Relaxed structures from a DFT study of these cases:
- C on O's site with added F near the interface of amorphous Al2O3 on amorphous InGaZnO4
- C on O's site near the interface of amorphous Al2O3 on amorphous InGaZnO4

They can include metastable forms and reference structures, such as a clean host or a free molecule. Learned potentials proposed many of the starting structures, and made any amorphous part.

A periodic cell (Al52CGa20In20O157Zn20, charge -1, net moment 1 μB), relaxed in r2SCAN:
270
Lattice="11 0 0 0 11 0 0 0 25.6374" pbc="T T T"
O 7.58 9.488 0.231
Ga 8.258 3.729 0.318
O 0.269 9.906 0.253
In 2.551 3.91 0.514
Zn 6.865 0.246 0.587
O 5.688 7.176 0.635
Zn 3.624 0.471 0.684
Ga 5.678 5.287 1.084
O 8.965 5.294 1.074
In 3.555 7.49 1.085
O 1.367 7.687 1.114
In 9.402 9.062 1.114
O 5.861 3.206 1.171
In 10.947 6.108 1.163
O 3.823 5.367 1.314
O 3.334 9.708 1.545
O 3.074 2.156 1.604
O 9.01 2.614 1.6
Zn 10.906 2.843 1.656
O 0.404 0.94 1.759
Zn 1.471 9.6 1.855
O 5.555 0.271 2.072
O 0.902 4.395 2.16
Ga 5.753 2.023 2.529
O 9.674 7.463 2.541
O 8.851 10.463 2.624
O 6.396 5.516 2.86
Zn 8.461 5.726 2.95
Ga 10.43 0.245 3.147
O 4.365 7.67 3.087
Ga 2.832 1.917 3.393
In 4.391 9.845 3.398
Zn 8.752 2.754 3.518
O 0.448 9.648 3.527
O 1.121 6.63 3.653
O 7.086 1.847 3.8
O 4.573 2.59 3.864
Zn 4.992 4.614 3.963
Ga 1.313 4.772 3.952
Ga 10.797 7.871 3.969
O 2.941 0.234 4.076
O 9.266 4.439 4.236
O 1.619 2.873 4.343
Zn 2.946 7.02 4.266
In 6.14 7.317 4.251
O 6.192 9.404 4.342
In 7.668 10.871 4.447
O 9.994 1.419 4.46
O 3.188 5.074 4.537
O 8.001 6.855 5.032
Zn 1.691 10.052 5.032
O 3.049 8.708 5.17
Ga 5.672 2.24 5.475
O 6.2 4.037 5.46
Zn 0.009 2.696 5.614
O 0.744 4.732 5.82
O 10.742 7.955 5.766
O 8.934 10.073 5.9
In 8.291 4.936 5.986
O 5.141 6.675 6.029
O 6.667 0.85 6.108
In 2.684 3.828 6.277
O 4.078 2.163 6.534
Zn 0.314 6.357 6.736
In 8.791 8.119 6.709
O 1.074 10.553 6.806
In 4.019 8.13 6.925
Zn 2.748 0.756 7.095
O 9.602 2.475 7.126
Zn 5.531 5.076 7.09
In 9.986 0.286 7.228
O 1.373 2.384 7.164
O 9.438 6.138 7.436
O 4.253 10.2 7.376
O 1.883 7.359 7.658
O 7.278 4.475 7.803
O 6.994 8.604 7.774
In 6.398 10.666 7.777
O 3.902 4.42 7.888
Ga 1.078 9.034 7.928
O 10.304 8.952 8.435
In 7.899 2.526 8.511
O 8.316 0.297 8.558
Ga 4.264 2.658 8.562
O 5.929 1.828 8.685
In 0.063 3.06 8.703
O 3.283 1.056 9.036
Zn 8.376 5.544 9.107
O 4.247 8.034 9.059
Ga 3.875 9.993 9.249
O 10.829 0.992 9.296
O 2.029 9.67 9.415
Zn 2.505 6.81 9.473
In 6.33 7.932 9.647
O 9.268 3.812 9.676
Zn 1.597 0.501 9.919
O 1.349 4.124 9.919
O 5.643 10.188 9.908
O 8.529 7.287 10.129
Ga 10.186 8.085 10.084
O 6.431 5.846 10.184
O 4.21 3.34 10.37
O 0.615 6.973 10.424
In 9.278 0.238 10.523
Zn 5.882 1.13 10.527
O 7.775 1.688 10.712
O 3.647 6.17 10.9
Ga 2.516 3.226 11.11
Ga 5.114 4.862 11.067
O 10.012 9.483 11.336
O 1.861 1.545 11.498
In 0.511 5.292 11.614
In 8.818 3.113 11.727
Zn 7.762 6.629 11.857
Ga 4.14 7.572 11.95
O 3.428 9.335 11.907
O 5.96 7.894 12.118
O 5.063 1.189 12.214
O 10.709 3.484 12.371
O 8.476 5.011 12.479
O 9.899 0.946 12.623
O 2.138 4.297 12.555
Zn 4.787 10.43 12.682
Ga 0.737 1.306 12.906
C 5.25 4.312 12.974
O 8.388 8.047 13.221
Ga 9.85 9.209 13.187
Ga 2.184 9.077 13.303
Ga 5.663 2.449 13.383
Zn 3.532 5.082 13.533
O 3.235 7.253 13.511
O 0.491 8.307 13.524
O 7.577 2.617 13.628
O 0.115 5.674 13.709
O 1.516 10.807 13.745
O 6.183 5.024 13.817
Ga 6.71 8.438 13.809
O 6.189 10.193 14.024
Al 0.021 3.966 14.135
Al 7.936 4.449 14.066
O 0.779 2.366 14.381
In 9.166 1.323 14.723
Al 0.458 7.001 14.746
O 9.556 10.174 14.727
O 9.399 3.668 14.94
O 3.073 9.279 15.022
O 5.269 1.643 15.155
O 7.762 5.811 15.199
O 5.745 7.646 15.239
Al 3.574 7.551 15.365
Al 5.886 5.748 15.481
O 4.068 5.785 15.464
Al 1.917 10.558 15.497
Al 6.1 0.102 15.554
O 1.895 6.796 15.7
O 3.033 3.472 15.772
O 10.22 7.421 15.9
O 0.667 4.298 16.007
O 7.709 0.574 16.126
Al 1.374 2.544 16.091
Al 2.425 5.109 16.141
Al 9.851 9.182 16.231
O 2.296 1.054 16.26
Al 4.603 2.864 16.31
Al 8.654 6.713 16.385
O 8.156 8.495 16.422
O 0.556 9.798 16.355
O 5.834 4.182 16.519
O 10.548 1.932 16.62
O 5.502 9.878 16.718
Al 9.79 3.607 16.769
Al 6.476 8.316 16.904
O 8.064 2.937 17.349
O 9.012 5.207 17.304
O 3.912 7.78 17.289
O 6.778 6.478 17.37
Al 7.256 4.503 17.562
Al 7.861 1.256 17.763
O 2.795 10.291 17.762
O 4.366 2.054 17.853
O 2.487 5.285 17.892
Al 4.232 9.412 17.862
O 1.589 2.65 18.047
Al 1.073 9.695 18.047
Al 2.699 1.154 18.105
Al 2.726 6.958 18.358
O 10.171 9.193 18.428
O 6.475 0.582 18.63
Al 10.885 1.83 18.595
O 10.376 3.584 18.559
O 1.375 8.049 18.553
O 9.285 0.87 18.735
Al 1.15 4.352 18.707
O 6.632 8.574 18.699
O 0.851 0.265 18.837
O 0.137 5.832 18.937
Al 9.452 5.134 19.2
Al 7.177 6.875 19.16
Al 10.706 7.534 19.24
O 7.421 4.862 19.317
O 8.936 6.959 19.269
Al 5.15 1.616 19.435
Al 9.476 10.359 19.612
O 4.53 9.433 19.662
O 3.388 1.022 19.837
Al 6.361 10.046 19.8
O 3.45 6.803 19.954
O 0.441 1.972 20.434
O 6.013 2.887 20.424
O 1.88 4.281 20.377
O 5.939 6.484 20.384
O 7.996 10.169 20.471
Al 0.937 0.26 20.717
Al 6.161 4.704 20.785
Al 4.821 7.846 20.768
O 2.074 9.852 20.842
O 5.583 0.448 20.864
O 9.735 4.81 20.927
Al 3.747 10.604 20.904
O 0.095 7.587 20.978
Al 2.938 5.535 21.073
O 10.423 10.408 21.065
Al 1.274 3.036 21.498
O 6.17 8.869 21.479
O 4.366 4.624 21.622
Al 6.604 1.743 21.802
Al 0.018 5.875 21.785
Al 1.659 8.249 21.777
O 3.576 8.26 22.029
O 1.778 6.33 22.139
Al 7.601 9.661 22.12
O 8.281 2.383 22.23
O 7.198 4.901 22.298
Al 8.893 4.244 22.398
O 0.981 0.525 22.53
O 2.672 2.503 22.517
O 0.355 3.988 22.631
O 3.853 10.984 22.71
Al 4.129 3.426 22.913
Al 10.593 10.28 22.872
O 6.994 0.146 22.979
O 9.051 9.105 22.979
O 5.617 2.492 23.089
O 9.768 5.999 23.075
Al 2.458 0.886 23.32
O 0.759 8.908 23.277
O 5.016 6.454 23.579
Al 4.127 7.915 23.649
Al 6.569 5.777 23.717
Al 5.342 10.833 23.672
Al 9.254 7.501 23.779
Al 8.702 1.744 23.855
O 9.984 0.539 24.177
O 9.294 3.564 24.21
O 7.56 7.19 24.197
O 5.346 9.144 24.247
Al 0.084 3.917 24.342
O 4.044 3.509 24.678
O 2.802 8.029 24.758
O 2.159 0.521 24.974
Al 5.697 2.673 24.992
Al 1.025 8.399 25.018
O 5.165 0.85 25.107
O 7.48 1.958 25.141
O 6.667 4.61 25.087
O 0.993 5.13 25.206
O 10.247 7.677 25.232
Al 6.543 8.242 25.213
O 0.556 2.553 25.35
Al 0.457 0.725 25.528

A periodic cell (Al52CGa20In20O157Zn20, charge +2), relaxed in r2SCAN:
270
Lattice="11 0 0 0 11 0 0 0 25.6374" pbc="T T T"
O 7.592 9.481 0.249
Ga 8.287 3.748 0.331
O 0.284 9.931 0.288
In 2.583 3.958 0.483
Zn 6.94 0.253 0.631
Zn 3.569 0.514 0.665
O 5.716 7.192 0.674
Ga 5.714 5.309 1.076
O 8.981 5.313 1.126
In 10.948 6.154 1.147
In 3.58 7.497 1.081
O 1.394 7.718 1.145
In 9.422 9.081 1.09
O 5.902 3.224 1.188
O 3.861 5.372 1.345
O 3.122 2.203 1.594
O 9.074 2.643 1.621
O 3.371 9.779 1.563
Zn 10.971 2.914 1.651
O 0.439 1.002 1.783
Zn 1.5 9.628 1.863
O 0.93 4.492 2.169
O 5.838 0.245 2.313
Ga 5.808 2.066 2.548
O 8.85 10.562 2.537
O 9.677 7.527 2.582
O 6.429 5.532 2.88
Zn 8.507 5.778 2.991
Ga 10.421 0.296 3.119
O 4.323 7.685 3.093
Ga 2.843 1.994 3.371
In 4.353 9.862 3.428
Zn 8.796 2.83 3.502
O 0.454 9.727 3.534
O 1.115 6.743 3.755
O 7.137 2.004 3.852
O 4.596 2.65 3.857
Zn 4.999 4.639 3.919
Ga 1.395 4.89 3.924
Ga 10.783 7.989 4.005
O 2.958 0.325 4.064
In 6.097 7.285 4.242
In 7.439 10.855 4.17
O 1.668 2.997 4.32
O 9.354 4.461 4.301
Zn 2.931 7.134 4.313
O 6.083 9.332 4.435
O 10.097 1.426 4.54
O 3.246 5.181 4.554
O 7.969 6.854 5.048
Zn 1.696 10.221 5.023
O 3.046 8.856 5.178
Ga 5.688 2.292 5.442
Zn 0.004 2.989 5.523
O 6.202 4.102 5.512
O 8.783 10.029 5.601
O 0.824 4.855 5.821
O 10.719 8.122 5.824
O 6.492 0.743 5.93
In 8.284 4.942 6.002
O 5.158 6.829 6.117
In 2.725 3.905 6.257
O 4.088 2.21 6.539
In 9.824 0.523 6.561
Zn 0.325 6.47 6.667
In 8.707 8.194 6.665
O 0.912 10.701 6.745
In 3.975 8.277 6.937
O 9.588 2.665 7.004
O 1.358 2.45 7.057
Zn 5.563 5.213 7.099
Zn 2.649 0.881 7.235
O 9.46 6.221 7.365
O 1.859 7.537 7.578
O 4.14 10.337 7.57
In 6.318 10.749 7.716
Ga 0.909 9.152 7.795
O 3.948 4.508 7.859
O 7.294 4.566 7.883
O 7.031 8.737 7.944
O 8.379 0.399 8.159
Ga 4.415 2.746 8.401
In 7.985 2.587 8.485
O 10.22 8.999 8.537
O 6.03 1.789 8.56
In 0.163 3.044 8.662
Zn 8.593 5.552 9.024
O 4.25 8.054 9.09
O 3.137 1.441 9.172
O 1.977 9.698 9.304
Zn 2.456 7.096 9.427
Ga 3.842 9.915 9.434
O 10.83 1.137 9.484
O 9.398 3.819 9.606
In 6.327 7.976 9.769
O 1.606 3.921 9.86
Zn 1.465 0.356 10.04
In 9.237 10.963 10.004
O 8.587 7.148 10.145
Ga 10.242 7.967 10.094
O 5.58 10.297 10.059
O 4.612 3.273 10.232
O 6.27 5.983 10.432
O 0.698 6.898 10.369
Zn 5.961 1.402 10.52
O 7.969 1.585 10.595
Ga 2.808 2.721 10.711
Ga 4.876 4.908 11.046
O 3.423 6.223 10.966
O 9.92 9.457 11.255
O 1.95 1.316 11.601
In 9.205 2.947 11.607
In 1.297 5.23 11.557
Zn 7.81 6.356 11.791
O 3.361 9.425 11.793
Ga 4.02 7.621 12.022
O 5.794 8.186 12.06
O 5.194 1.232 12.242
O 2.932 3.926 12.177
O 10.901 3.819 12.311
Zn 5.113 10.325 12.288
O 8.105 4.587 12.385
O 9.987 1.254 12.832
C 5.349 4.353 12.942
Ga 0.825 1.263 13.021
O 8.31 7.829 13.092
Ga 9.801 8.994 13.057
O 0.533 8.31 13.366
Ga 2.257 9.225 13.359
Ga 5.747 2.339 13.571
O 3.16 7.464 13.587
O 5.498 5.307 13.717
O 0.962 5.587 13.679
Ga 6.684 8.4 13.763
Zn 3.063 3.38 13.891
O 7.564 2.498 13.96
O 6.272 10.183 13.978
O 1.446 10.815 13.958
Al 0.17 4.077 14.091
Al 8.063 4.215 14.08
O 1.212 2.605 14.254
O 9.472 10.011 14.537
Al 0.686 7.028 14.603
In 9.146 1.139 14.783
O 9.588 3.885 14.848
O 7.554 5.622 15.013
O 3.113 9.354 15.121
O 5.771 7.647 15.224
O 5.227 1.543 15.26
Al 3.559 7.603 15.427
O 10.165 7.27 15.474
Al 5.77 5.769 15.615
O 4.019 5.867 15.634
Al 6.109 10.995 15.551
Al 1.93 10.508 15.72
O 3.132 3.489 15.771
O 1.87 6.937 15.861
Al 9.838 9.019 15.972
Al 1.317 2.546 16.144
O 0.741 4.308 16.056
Al 8.632 6.568 16.108
O 7.729 0.41 16.176
Al 2.432 5.208 16.168
O 2.266 1.098 16.308
O 10.526 1.943 16.331
Al 4.644 2.789 16.431
O 8.205 8.331 16.366
O 0.433 9.728 16.401
O 5.828 4.112 16.493
Al 9.8 3.603 16.707
O 5.512 9.833 16.74
Al 6.499 8.279 16.909
O 8.08 2.875 17.218
O 8.975 5.191 17.183
O 6.709 6.404 17.299
O 3.939 7.79 17.347
Al 7.267 4.438 17.526
O 2.702 10.246 17.688
Al 7.863 1.212 17.767
O 4.299 2.039 17.95
O 2.499 5.268 17.926
Al 4.196 9.426 17.862
O 1.516 2.638 18.07
Al 0.949 9.629 18.128
Al 2.623 1.117 18.178
Al 2.739 6.955 18.381
O 10.312 3.54 18.507
O 6.463 0.584 18.644
O 1.365 8.004 18.615
O 10.193 9.146 18.634
O 9.313 0.866 18.729
Al 1.145 4.368 18.712
O 6.701 8.54 18.686
Al 10.875 1.844 18.771
O 0.863 0.272 18.864
O 0.091 5.79 18.918
Al 7.183 6.828 19.125
Al 9.424 5.093 19.229
O 7.44 4.78 19.271
O 8.919 6.881 19.327
Al 10.679 7.487 19.319
Al 5.125 1.568 19.501
O 4.539 9.415 19.644
Al 9.464 10.362 19.679
Al 6.365 10.007 19.805
O 3.346 0.946 19.889
O 3.46 6.785 19.981
O 5.947 6.428 20.34
O 1.876 4.278 20.386
O 0.445 1.969 20.502
O 6.008 2.844 20.464
O 7.975 10.223 20.512
Al 0.962 0.237 20.768
Al 6.158 4.664 20.785
Al 4.841 7.803 20.758
O 5.567 0.401 20.892
O 9.757 4.743 20.95
O 2.058 9.808 20.868
O 0.091 7.516 21.044
Al 3.752 10.522 20.965
Al 2.955 5.517 21.093
O 10.415 10.448 21.12
Al 1.31 3.041 21.533
O 6.2 8.817 21.451
O 4.384 4.604 21.639
Al 6.614 1.693 21.834
Al 0.049 5.818 21.84
Al 1.661 8.212 21.802
O 3.613 8.29 22.026
Al 7.594 9.644 22.143
O 1.822 6.318 22.181
O 8.283 2.366 22.263
O 7.191 4.886 22.3
Al 8.875 4.225 22.41
O 2.702 2.494 22.535
O 1 0.518 22.565
O 0.417 4.013 22.661
O 3.867 10.969 22.77
Al 4.163 3.408 22.929
Al 10.599 10.279 22.907
O 6.99 0.125 23.014
O 9.058 9.103 23.002
O 5.626 2.434 23.134
O 9.774 5.961 23.11
Al 2.475 0.887 23.337
O 0.768 8.904 23.301
O 5.026 6.459 23.608
Al 4.147 7.931 23.649
Al 6.582 5.78 23.715
Al 5.354 10.845 23.739
Al 9.274 7.489 23.776
Al 8.721 1.747 23.884
O 10.004 0.549 24.222
O 9.312 3.561 24.232
O 7.579 7.184 24.207
O 5.368 9.143 24.264
Al 0.094 3.953 24.357
O 4.083 3.512 24.696
O 2.828 8.053 24.778
O 2.145 0.54 24.988
Al 5.725 2.665 25.023
Al 1.052 8.421 25.032
O 6.701 4.623 25.103
O 5.202 0.831 25.221
O 7.509 1.961 25.183
O 1.01 5.168 25.215
O 10.268 7.685 25.244
Al 6.564 8.237 25.22
O 0.587 2.595 25.368
Al 0.45 0.76 25.539

A periodic cell (Al52CGa20In20O157Zn20), relaxed in r2SCAN:
270
Lattice="11 0 0 0 11 0 0 0 25.6374" pbc="T T T"
Ga 8.259 3.71 0.307
O 7.582 9.46 0.269
O 0.257 9.904 0.288
In 2.548 3.901 0.5
Zn 6.852 0.219 0.578
Zn 3.58 0.458 0.653
O 5.694 7.18 0.693
Ga 5.673 5.27 1.054
O 8.956 5.292 1.054
In 10.932 6.111 1.086
In 3.534 7.471 1.122
O 1.361 7.687 1.127
In 9.406 9.045 1.141
O 5.856 3.163 1.187
O 3.825 5.342 1.339
O 3.074 2.143 1.591
O 9 2.619 1.614
O 3.33 9.725 1.556
Zn 10.907 2.852 1.697
O 0.366 0.937 1.782
Zn 1.471 9.601 1.876
O 5.628 0.21 2.144
O 0.861 4.457 2.167
Ga 5.748 1.983 2.545
O 9.751 7.432 2.549
O 8.841 10.375 2.733
O 6.405 5.473 2.831
Zn 8.518 5.697 2.926
O 4.331 7.697 3.113
Ga 10.418 0.214 3.179
Ga 2.815 1.921 3.376
In 4.376 9.858 3.406
Zn 8.707 2.733 3.511
O 0.505 9.667 3.583
O 1.29 6.717 3.76
O 7.049 1.827 3.877
O 4.564 2.573 3.873
Zn 4.971 4.588 3.913
Ga 1.349 4.845 3.928
Ga 10.884 7.873 3.968
O 2.947 0.256 4.087
In 6.18 7.293 4.054
O 1.61 2.912 4.282
O 9.199 4.414 4.257
O 9.952 1.433 4.433
In 7.633 10.863 4.549
O 3.21 5.065 4.578
Zn 3.08 7.054 4.567
O 6.091 9.376 4.583
O 7.997 6.899 4.953
Zn 1.755 10.082 5.109
O 3.213 8.829 5.316
O 6.178 4.049 5.448
Ga 5.683 2.237 5.476
Zn 10.937 2.698 5.552
O 0.672 4.711 5.767
O 5.153 6.713 5.847
O 10.716 7.939 5.758
In 8.201 4.987 5.952
O 8.966 10.125 5.955
O 6.575 0.81 6.193
In 2.604 3.8 6.221
O 4.093 2.269 6.584
In 8.771 8.16 6.64
Zn 0.235 6.308 6.74
In 4.796 8.581 6.671
O 1.118 10.477 6.89
O 1.302 2.327 7.024
Zn 5.484 5.172 6.977
O 9.594 2.388 7.161
Zn 2.699 0.787 7.304
In 10.037 0.186 7.391
O 9.324 6.189 7.38
O 6.847 8.692 7.634
O 1.727 7.137 7.701
O 4.246 10.389 7.731
O 7.209 4.527 7.805
O 3.812 4.63 7.847
Ga 1.127 8.853 7.924
In 6.36 10.844 8.058
O 10.313 8.984 8.416
In 7.943 2.593 8.512
Ga 4.294 2.824 8.453
O 8.312 0.297 8.689
O 5.934 1.903 8.701
In 0.121 3.028 8.659
O 4.375 7.815 8.718
Zn 3.003 6.258 8.917
O 2.973 1.657 9.109
Zn 8.414 5.569 9.086
O 10.841 0.989 9.341
O 2.047 9.618 9.379
Ga 3.873 9.504 9.46
O 9.349 3.881 9.601
In 6.367 7.835 9.595
O 1.48 4.144 9.733
Zn 1.612 0.375 9.939
O 8.438 7.367 10.038
Ga 10.125 8.14 10.088
O 5.655 9.884 10.073
O 4.434 3.387 10.3
O 6.469 5.816 10.307
O 0.407 6.974 10.491
In 9.253 0.363 10.636
Zn 5.792 1.843 10.65
O 7.788 1.906 10.708
Ga 2.601 3.011 10.779
O 3.699 6.175 10.792
Ga 5.094 4.899 11.207
O 9.908 9.543 11.331
O 1.861 1.455 11.466
In 0.868 5.341 11.56
In 8.964 3.247 11.7
O 3.495 9.299 11.697
Zn 7.774 6.635 11.836
Ga 4.082 7.489 11.988
O 5.181 1.077 12.216
O 2.421 4.132 12.248
O 5.904 7.88 12.199
Zn 5.268 10.197 12.162
O 10.833 3.632 12.319
O 8.46 5.037 12.533
O 9.942 1.097 12.608
Ga 0.802 1.353 12.918
C 5.304 4.157 13.019
O 8.397 7.995 13.199
Ga 9.865 9.146 13.162
Ga 2.293 9.181 13.256
Ga 5.794 2.299 13.437
O 3.132 7.412 13.506
O 0.545 8.385 13.481
O 7.668 2.577 13.704
O 0.508 5.679 13.694
Zn 3.501 4.196 13.777
O 1.553 10.855 13.758
O 6.162 4.909 13.876
Ga 6.737 8.393 13.862
O 6.282 10.168 13.969
Al 0.05 4.046 14.104
Al 7.933 4.435 14.1
O 0.891 2.49 14.33
In 9.172 1.313 14.736
Al 0.584 7.078 14.696
O 9.549 10.177 14.654
O 9.461 3.796 14.917
O 3.119 9.336 15.044
O 5.31 1.611 15.193
O 7.711 5.81 15.215
Al 3.579 7.582 15.341
O 5.738 7.629 15.262
O 4.03 5.8 15.402
Al 6.132 0.039 15.518
Al 5.83 5.734 15.476
Al 1.947 10.57 15.518
O 3.075 3.505 15.678
O 1.91 6.896 15.804
O 10.221 7.429 15.753
O 7.729 0.541 16.132
Al 1.348 2.565 16.084
O 0.707 4.328 16.052
Al 2.423 5.178 16.137
Al 9.851 9.182 16.143
O 2.292 1.095 16.25
Al 4.633 2.849 16.329
Al 8.686 6.715 16.329
O 0.538 9.819 16.338
O 8.169 8.479 16.402
O 10.537 1.96 16.536
O 5.802 4.201 16.558
Al 9.801 3.65 16.748
O 5.532 9.864 16.719
Al 6.485 8.291 16.932
O 8.066 2.968 17.292
O 9.033 5.246 17.3
O 3.956 7.783 17.3
O 6.783 6.481 17.412
Al 7.259 4.547 17.558
Al 7.859 1.282 17.744
O 2.784 10.299 17.723
Al 4.23 9.427 17.839
O 4.337 2.072 17.862
O 2.526 5.282 17.892
O 1.579 2.661 18.028
Al 1.052 9.692 18.035
Al 2.679 1.155 18.104
Al 2.744 6.97 18.343
O 10.371 3.589 18.539
O 10.189 9.193 18.453
O 6.473 0.62 18.63
Al 10.886 1.846 18.609
O 1.393 8.061 18.565
O 9.294 0.884 18.71
Al 1.162 4.369 18.689
O 6.676 8.592 18.718
O 0.865 0.278 18.82
O 0.151 5.84 18.935
Al 9.461 5.146 19.205
Al 7.204 6.891 19.182
O 7.447 4.855 19.325
O 8.957 6.963 19.318
Al 10.722 7.544 19.26
Al 5.139 1.632 19.437
O 4.537 9.446 19.647
Al 9.472 10.37 19.603
O 3.378 1.024 19.837
Al 6.366 10.067 19.791
O 3.458 6.809 19.954
O 0.444 1.973 20.425
O 6.004 2.897 20.435
O 1.887 4.28 20.371
O 5.957 6.49 20.397
O 7.994 10.215 20.478
Al 0.946 0.258 20.706
Al 6.177 4.71 20.785
Al 4.827 7.854 20.757
O 5.576 0.457 20.868
O 9.755 4.806 20.929
O 2.086 9.854 20.853
Al 3.756 10.611 20.902
O 0.113 7.588 20.997
Al 2.946 5.536 21.067
O 10.428 10.409 21.054
Al 1.277 3.036 21.49
O 6.169 8.883 21.481
O 4.375 4.637 21.641
Al 6.601 1.747 21.8
Al 0.028 5.878 21.789
Al 1.675 8.245 21.783
O 3.59 8.244 22.042
O 1.788 6.316 22.149
Al 7.604 9.67 22.114
O 8.282 2.377 22.23
O 7.21 4.893 22.307
Al 8.911 4.231 22.393
O 0.973 0.534 22.52
O 2.674 2.504 22.519
O 0.34 3.956 22.634
O 3.853 10.981 22.72
Al 4.133 3.425 22.915
Al 10.599 10.28 22.86
O 7 0.148 22.995
O 9.052 9.103 22.975
O 5.615 2.475 23.104
O 9.78 5.992 23.086
Al 2.449 0.883 23.311
O 0.772 8.919 23.288
Al 6.581 5.763 23.722
O 5.026 6.446 23.653
Al 4.131 7.907 23.665
Al 5.344 10.823 23.674
Al 8.685 1.718 23.849
Al 9.255 7.499 23.771
O 9.986 0.533 24.186
O 9.289 3.547 24.222
O 7.57 7.173 24.218
Al 0.082 3.892 24.342
O 5.354 9.137 24.262
O 4.047 3.494 24.688
O 2.81 8.032 24.785
O 2.125 0.513 24.964
Al 5.692 2.647 25.003
Al 1.034 8.416 25.025
O 5.162 0.822 25.135
O 6.661 4.591 25.101
O 7.476 1.937 25.15
O 1.008 5.113 25.182
O 10.25 7.683 25.23
Al 6.54 8.22 25.227
O 0.55 2.555 25.39
Al 0.429 0.725 25.541
